Relaxed structures from a DFT study of one Ar atom on free-standing graphene with a 21.8° tilt boundary of pentagons and heptagons

They can include metastable forms, forms that only their symmetry keeps from distorting, and reference structures, such as a clean host or a free molecule. Many lattices were held, and may come from another functional. Learned potentials proposed many of the starting structures, and made any amorphous part.

A sheet (96 C atoms), relaxed in r2SCAN+rVV10:
96
Lattice="13.0581 0 0 0 19.3566 0 0 0 14" pbc="T T F"
C 1.503 0 7.034
C 2.891 0 7.042
C 8.032 0 7.034
C 9.42 0 7.042
C 5.098 0.718 7.038
C 11.627 0.718 7.038
C 3.744 1.105 7.04
C 10.273 1.105 7.04
C 0.95 1.385 7.028
C 7.479 1.385 7.028
C 6.085 1.712 7.027
C 12.614 1.712 7.028
C 3.258 2.377 7.027
C 9.787 2.377 7.027
C 1.843 2.519 7.022
C 8.372 2.519 7.022
C 5.61 3.085 7.017
C 12.139 3.085 7.017
C 4.216 3.413 7.015
C 10.745 3.413 7.015
C 1.383 3.868 7.009
C 7.912 3.868 7.009
C -0.001 4.162 7.007
C 6.528 4.162 7.007
C 3.743 4.739 7.001
C 10.272 4.739 7.001
C 2.32 4.94 6.999
C 8.849 4.94 6.999
C 6.064 5.517 6.994
C 12.593 5.517 6.994
C 4.679 5.81 6.991
C 11.208 5.81 6.991
C 1.847 6.266 6.985
C 8.376 6.266 6.985
C 0.453 6.593 6.983
C 6.982 6.593 6.983
C 4.22 7.159 6.979
C 10.749 7.159 6.979
C 2.805 7.302 6.973
C 9.334 7.302 6.974
C 6.507 7.967 6.973
C 13.036 7.967 6.973
C 5.113 8.293 6.973
C 11.642 8.293 6.973
C 2.319 8.573 6.96
C 8.848 8.573 6.96
C 0.964 8.96 6.962
C 7.493 8.96 6.962
C 3.171 9.678 6.958
C 4.559 9.678 6.966
C 9.701 9.678 6.958
C 11.088 9.678 6.966
C 0.964 10.396 6.962
C 7.493 10.397 6.962
C 2.319 10.784 6.96
C 8.848 10.784 6.96
C 5.113 11.063 6.973
C 11.642 11.063 6.973
C 6.507 11.39 6.973
C 13.036 11.39 6.973
C 2.805 12.055 6.974
C 9.334 12.055 6.974
C 4.22 12.198 6.979
C 10.749 12.198 6.979
C 0.453 12.763 6.983
C 6.982 12.763 6.983
C 1.847 13.091 6.985
C 8.376 13.091 6.985
C 4.679 13.546 6.991
C 11.208 13.546 6.991
C 6.064 13.84 6.994
C 12.593 13.84 6.994
C 2.32 14.417 6.999
C 8.849 14.417 6.999
C 3.743 14.618 7.001
C 10.272 14.618 7.002
C -0.001 15.195 7.007
C 6.528 15.195 7.007
C 1.383 15.488 7.01
C 7.912 15.488 7.01
C 4.216 15.944 7.015
C 10.745 15.944 7.015
C 5.61 16.272 7.017
C 12.139 16.272 7.017
C 1.843 16.837 7.022
C 8.372 16.837 7.022
C 3.258 16.98 7.027
C 9.787 16.98 7.027
C 6.085 17.645 7.028
C 12.614 17.645 7.028
C 0.95 17.971 7.028
C 7.479 17.971 7.028
C 3.744 18.251 7.04
C 10.273 18.251 7.04
C 5.098 18.638 7.038
C 11.627 18.638 7.038

A sheet (1 Ar and 96 C atoms), relaxed in r2SCAN+rVV10:
97
Lattice="13.0581 0 0 0 19.3566 0 0 0 14" pbc="T T F"
C 1.499 0 5.402
C 2.887 0 5.407
C 8.028 0 5.402
C 9.416 0 5.386
C 5.094 0.718 5.413
C 11.623 0.718 5.381
C 3.739 1.105 5.411
C 10.268 1.105 5.385
C 0.945 1.385 5.404
C 7.474 1.385 5.413
C 6.08 1.712 5.418
C 12.609 1.711 5.397
C 3.253 2.377 5.418
C 9.782 2.377 5.405
C 1.838 2.519 5.416
C 8.368 2.519 5.415
C 5.606 3.085 5.425
C 12.135 3.085 5.411
C 4.211 3.413 5.426
C 10.74 3.413 5.415
C 1.379 3.868 5.424
C 7.908 3.868 5.427
C 6.524 4.162 5.432
C 13.053 4.162 5.424
C 3.738 4.738 5.434
C 10.268 4.738 5.43
C 2.315 4.94 5.434
C 8.844 4.94 5.434
C 6.059 5.517 5.44
C 12.588 5.517 5.435
C 4.675 5.81 5.441
C 11.204 5.81 5.437
C 1.843 6.266 5.443
C 8.372 6.266 5.444
C 0.448 6.593 5.443
C 6.977 6.593 5.446
C 4.215 7.159 5.449
C 10.745 7.159 5.447
C 13.032 7.967 5.45
C 11.638 8.293 5.45
C 11.638 11.064 5.449
C 13.032 11.39 5.448
C 2.8 12.055 5.449
C 9.33 12.055 5.449
C 4.215 12.198 5.446
C 10.745 12.198 5.444
C 0.448 12.763 5.44
C 6.977 12.763 5.444
C 1.843 13.091 5.44
C 8.372 13.091 5.441
C 4.675 13.547 5.438
C 11.204 13.547 5.434
C 6.059 13.84 5.437
C 12.588 13.84 5.431
C 2.315 14.417 5.43
C 8.844 14.417 5.43
C 3.739 14.618 5.431
C 10.268 14.618 5.426
C 6.524 15.195 5.428
C 13.053 15.195 5.42
C 1.379 15.488 5.42
C 7.908 15.488 5.424
C 4.211 15.944 5.423
C 10.74 15.944 5.411
C 5.606 16.272 5.422
C 12.135 16.272 5.407
C 1.838 16.837 5.412
C 8.367 16.837 5.412
C 3.253 16.98 5.414
C 9.782 16.98 5.401
C 6.08 17.645 5.416
C 12.609 17.645 5.395
C 0.945 17.971 5.402
C 7.474 17.971 5.411
C 3.739 18.251 5.41
C 10.268 18.251 5.383
C 5.094 18.638 5.412
C 11.623 18.638 5.379
C 2.8 7.302 5.451
C 9.33 7.302 5.451
C 6.503 7.967 5.453
C 5.109 8.293 5.452
C 2.315 8.573 5.459
C 8.844 8.573 5.46
C 0.96 8.96 5.456
C 7.489 8.96 5.458
C 3.167 9.678 5.46
C 4.555 9.678 5.455
C 9.696 9.678 5.46
C 11.084 9.678 5.454
C 0.96 10.397 5.456
C 7.489 10.397 5.458
C 2.315 10.784 5.457
C 8.844 10.784 5.458
C 5.109 11.064 5.451
C 6.503 11.39 5.451
Ar 12.827 19.333 8.621

A sheet (1 Ar and 96 C atoms), relaxed in r2SCAN+rVV10:
97
Lattice="13.0581 0 0 0 19.3566 0 0 0 14" pbc="T T F"
C 1.505 0.002 5.382
C 2.893 0.002 5.388
C 8.034 0.002 5.384
C 9.422 0.002 5.38
C 5.1 0.72 5.388
C 11.629 0.72 5.374
C 3.745 1.107 5.387
C 10.274 1.107 5.377
C 0.951 1.387 5.379
C 7.48 1.387 5.383
C 6.086 1.713 5.384
C 12.615 1.713 5.375
C 3.259 2.378 5.383
C 9.789 2.378 5.378
C 1.844 2.521 5.38
C 8.374 2.521 5.38
C 5.612 3.087 5.382
C 12.141 3.087 5.377
C 4.217 3.414 5.381
C 10.746 3.414 5.377
C 1.385 3.87 5.378
C 7.914 3.87 5.379
C 0.001 4.163 5.376
C 6.53 4.163 5.379
C 3.745 4.74 5.377
C 10.274 4.74 5.376
C 2.321 4.942 5.376
C 8.85 4.942 5.377
C 6.065 5.519 5.376
C 12.594 5.519 5.375
C 4.681 5.812 5.376
C 11.21 5.812 5.375
C 1.849 6.267 5.374
C 8.378 6.267 5.375
C 0.454 6.595 5.374
C 6.983 6.595 5.375
C 4.221 7.161 5.373
C 10.751 7.161 5.374
C 2.807 7.304 5.372
C 9.336 7.304 5.373
C 6.509 7.969 5.373
C 13.038 7.968 5.373
C 5.115 8.295 5.373
C 11.644 8.295 5.373
C 2.321 8.575 5.37
C 8.85 8.575 5.372
C 0.966 8.962 5.371
C 7.495 8.962 5.372
C 3.173 9.68 5.371
C 4.561 9.68 5.373
C 9.702 9.68 5.372
C 11.09 9.68 5.374
C 0.966 10.398 5.372
C 7.495 10.398 5.374
C 2.321 10.785 5.372
C 8.85 10.785 5.374
C 5.115 11.065 5.376
C 11.644 11.065 5.376
C 6.509 11.392 5.377
C 13.038 11.392 5.376
C 2.807 12.057 5.377
C 9.336 12.057 5.377
C 4.221 12.199 5.378
C 10.751 12.199 5.378
C 0.454 12.765 5.379
C 6.983 12.765 5.38
C 1.849 13.093 5.379
C 8.378 13.093 5.38
C 4.681 13.548 5.381
C 11.21 13.548 5.381
C 6.065 13.842 5.382
C 12.594 13.842 5.381
C 2.321 14.419 5.383
C 8.851 14.419 5.383
C 3.745 14.62 5.384
C 10.274 14.62 5.382
C 0.001 15.197 5.382
C 6.53 15.197 5.385
C 1.385 15.49 5.383
C 7.914 15.49 5.385
C 4.217 15.946 5.387
C 10.746 15.946 5.383
C 5.612 16.274 5.387
C 12.141 16.274 5.381
C 1.844 16.839 5.385
C 8.374 16.839 5.385
C 3.259 16.982 5.388
C 9.789 16.982 5.383
C 6.086 17.647 5.388
C 12.615 17.647 5.378
C 0.951 17.973 5.381
C 7.48 17.973 5.386
C 3.745 18.253 5.39
C 10.274 18.253 5.379
C 5.1 18.64 5.389
C 11.629 18.64 5.375
Ar 12.944 19.35 8.63

A sheet (1 Ar and 96 C atoms), relaxed in r2SCAN+rVV10:
97
Lattice="13.0581 0 0 0 19.3566 0 0 0 14" pbc="T T F"
Ar 2.545 0.174 5.295
C 7.473 1.385 8.65
C 9.781 2.376 8.646
C 8.366 2.518 8.641
C 5.604 3.084 8.642
C 12.134 3.084 8.639
C 4.21 3.412 8.641
C 10.739 3.412 8.635
C 1.378 3.867 8.632
C 7.907 3.867 8.628
C 6.523 4.161 8.626
C 13.052 4.161 8.627
C 3.738 4.737 8.62
C 10.267 4.738 8.619
C 2.314 4.939 8.618
C 8.843 4.939 8.617
C 6.058 5.516 8.611
C 12.587 5.516 8.612
C 4.674 5.809 8.607
C 11.203 5.809 8.609
C 1.842 6.265 8.602
C 8.371 6.265 8.602
C 0.447 6.593 8.6
C 6.976 6.593 8.599
C 4.215 7.158 8.594
C 10.744 7.158 8.595
C 2.8 7.301 8.589
C 9.329 7.301 8.59
C 6.502 7.966 8.588
C 13.031 7.966 8.589
C 5.108 8.292 8.588
C 11.637 8.292 8.589
C 2.314 8.572 8.575
C 8.843 8.572 8.577
C 0.959 8.959 8.577
C 7.488 8.959 8.578
C 3.166 9.678 8.572
C 4.554 9.678 8.58
C 9.695 9.678 8.574
C 11.083 9.678 8.582
C 0.959 10.396 8.577
C 7.488 10.396 8.578
C 2.314 10.783 8.574
C 8.843 10.783 8.576
C 5.108 11.063 8.586
C 11.637 11.063 8.588
C 6.502 11.389 8.587
C 13.031 11.389 8.587
C 2.8 12.054 8.587
C 9.329 12.054 8.588
C 4.215 12.197 8.592
C 10.744 12.197 8.593
C 0.447 12.763 8.598
C 6.976 12.763 8.597
C 1.842 13.091 8.599
C 8.371 13.09 8.599
C 4.674 13.546 8.605
C 11.203 13.546 8.606
C 6.058 13.839 8.608
C 12.587 13.839 8.609
C 2.314 14.416 8.616
C 8.843 14.416 8.614
C 3.738 14.618 8.618
C 10.267 14.618 8.616
C 6.523 15.195 8.623
C 13.052 15.195 8.625
C 1.378 15.488 8.63
C 7.907 15.488 8.625
C 4.21 15.944 8.638
C 10.739 15.943 8.632
C 5.605 16.271 8.64
C 12.134 16.271 8.637
C 8.366 16.837 8.639
C 9.781 16.979 8.644
C 7.473 17.971 8.649
C 1.498 -0.001 8.683
C 2.886 -0.001 8.705
C 8.027 -0.001 8.655
C 9.415 -0.001 8.662
C 5.093 0.717 8.681
C 11.622 0.718 8.662
C 3.738 1.104 8.694
C 10.267 1.105 8.661
C 0.944 1.384 8.663
C 6.079 1.711 8.656
C 12.608 1.711 8.654
C 3.252 2.375 8.664
C 1.837 2.518 8.654
C 1.837 16.837 8.652
C 3.252 16.98 8.662
C 6.079 17.644 8.655
C 12.608 17.645 8.652
C 0.944 17.971 8.662
C 3.738 18.251 8.692
C 10.267 18.251 8.659
C 5.093 18.638 8.68
C 11.622 18.638 8.661
